Tetragonal LiGaGeSe4 from first principles

This crystal was derived from AgGaGeSe4 (I-4; itself a constructed crystal) by replacing Ag by Li.

GPAW relaxed the cell in PBEsol, with GPAW's PBE PAW data sets, plane waves to 550 eV, Gaussian smearing of 0.02 eV. A copy was also relaxed with the hybrid HSE06 (VASP) and the machine-learned potential MACE-MPA-0.

Computing times, on virtual CPUs of a shared Intel Xeon server
Method | k-points | One run
PBEsol (GPAW) | 6×6×6 | 70 s on 2 CPUs
r2SCAN (VASP) | 6×6×6 | not given
r2SCANh (VASP) | 3×3×3 | not given
HSE06 (VASP) | 3×3×3 | not given
MACE-MPA-0 | n/a | under 1 s on 1 CPU
One run is the wall time to compute the 7-atom cell from scratch, at fixed geometry with those k-points, plus any analysis of its bands, orbitals and charges, which differs between methods. Semilocal runs correct the energies, forces and stresses of r2SCANh (VASP) and HSE06 (VASP) for a coarse k-mesh, and a single run's time leaves them out.

The HSE06 k-mesh is coarse, which can put its gap about 0.05 eV off.

Band gap (eV): PBEsol gives 1.71, HSE06 gives 2.87
Formation energy (eV/atom): PBEsol gives −0.605, HSE06 gives −0.730, MACE-MPA-0 gives −0.640
Volume per atom (Å³): PBEsol gives 24.18, HSE06 gives 25.03, MACE-MPA-0 gives 25.61
Bulk modulus (GPa): PBEsol gives 28, MACE-MPA-0 gives 25
Harmonic-mean electron mass (m_e): PBEsol gives 0.483, HSE06 gives 0.595
Harmonic-mean hole mass (m_e): HSE06 gives 0.57

In PBEsol the gap is indirect; the valence edge is mainly Se p; the conduction edge is mainly Se p and Ge s. GAM in the program VASP disagrees on the harmonic-mean electron mass, giving 0.273 m_e.

At 0 K, PBEsol finds no imaginary vibration at the zone centre.

data_LiGaGeSe4
_symmetry_space_group_name_H-M 'I-4'
_symmetry_Int_Tables_number 82
_cell_length_a 5.716
_cell_length_b 5.716
_cell_length_c 10.361
_cell_angle_alpha 90
_cell_angle_beta 90
_cell_angle_gamma 90
loop_
_atom_site_label
_atom_site_fract_x
_atom_site_fract_y
_atom_site_fract_z
Ga1 0.5 0 0.25
Ge1 0 0 0.5
Se1 0.2223 0.2498 0.3632
Li1 0 0 0

Li has 4 Se at 2.56 Å; Ga has 4 Se at 2.44 Å; Ge has 4 Se at 2.38 Å.